Relaxed crystal structures

Ba2InPaO6 (Fm-3m), relaxed in r2SCAN:
{"group": "Fm-3m", "cell": {"a": 8.637}, "sites": [["In", "4a", 0, 0, 0], ["Ba", "8c", 0.25, 0.25, 0.25], ["Pa", "4b", 0.5, 0.5, 0.5], ["O", "24e", 0.2499, 0, 0]]}

Ba2InTaO6 (P4/mmm), relaxed in r2SCAN:
{"group": "P4/mmm", "cell": {"a": 4.129, "c": 8.462}, "sites": [["In", "1a", 0, 0, 0], ["Ta", "1b", 0, 0, 0.5], ["Ba", "2h", 0.5, 0.5, 0.231], ["O", "2f", 0, 0.5, 0], ["O", "2e", 0, 0.5, 0.5], ["O", "2g", 0, 0, 0.2713]]}
